Trigonal RbLiCdS2 from first principles

This crystal was modelled from CsLiCdS2 (P3m1; itself a constructed crystal) by replacing Cs by Rb.

How was it computed?
r2SCAN: meta-GGA DFT (VASP), gave the structure
HSE06: hybrid DFT (Quantum ESPRESSO), at the r2SCAN geometry

Computing times, on virtual CPUs of a shared Intel Xeon server
Method | k-points | One run
r2SCAN (VASP) | 7×7×3 | not given
rSCAN (Quantum ESPRESSO) | 7×7×3 | 4.5 min on 1 CPU
MS1 (VASP) | 7×7×3 | not given
HSE06 (Quantum ESPRESSO) | 4×4×2 | 2.9 min on 4 CPUs
TPSSh (VASP) | 4×4×2 | not given
One run is the wall time to compute the 5-atom cell from scratch, at fixed geometry with those k-points, plus any analysis of its bands, orbitals and charges, which differs between methods. Semilocal runs correct the energies, forces and stresses of TPSSh (VASP) for a coarse k-mesh, and a single run's time leaves them out.

The formation energy's elemental references include the S8 molecule. A mobility here is the drift mobility that phonons alone allow, with no impurities, defects or alloy disorder; a Hall mobility can be 0.6 to 2 times that. It is from the Boltzmann equation at the r2SCAN geometry, with bands fitted to a separate HSE06 run and spin–orbit coupling added. The phonons and couplings are PBEsol's, as the program for them takes no meta-GGA. The phonons are adjusted to match the speeds of sound and zone-centre vibrations of r2SCAN (VASP), and PBEsol's permittivity is lowered by a rule tuned to measured ones. In tests with r2SCAN the mobility was 0.7 to 1.2 times the highest measured one for the purest crystals (Si, Ge, GaAs and InP). Across 33 crystals this ratio was typically 1.3, as it was with PBEsol, and between 0.8 and 5 in four cases out of five. A change of under about 10% can be numerical.

Where are the atoms?
The crystal is trigonal, P3m1 (No. 156), with a = 4.222 Å, c = 7.989 Å. Its sites are Li 1b (1/3, 2/3, 0.346); S 1b (1/3, 2/3, 0.703), 1c (2/3, 1/3, 0.278); Cd 1c (2/3, 1/3, 0.591); Rb 1a (0, 0, 0.000).

What does the calculation predict?
Property | r2SCAN | HSE06
Band gap (eV) | 2.04 | 2.46
Formation energy (eV/atom) | −1.222 | n/a
Volume per atom (Å³) | 24.67 | n/a
Electron mobility at 300 K (mean over directions), in cm²/(V s) | 123 | n/a

In r2SCAN the gap is direct; the valence edge is mainly S p; the conduction edge is mainly Cd s and S s. LDA in the program GPAW disagrees on the volume per atom, giving 22.81 Å³. Local-orbital PBEsol+D3(BJ) in the program PySCF disagrees on the band gap, giving 1.39 eV.

What is known of its stability?
At 0 K, r2SCAN finds no imaginary vibration at the zone centre.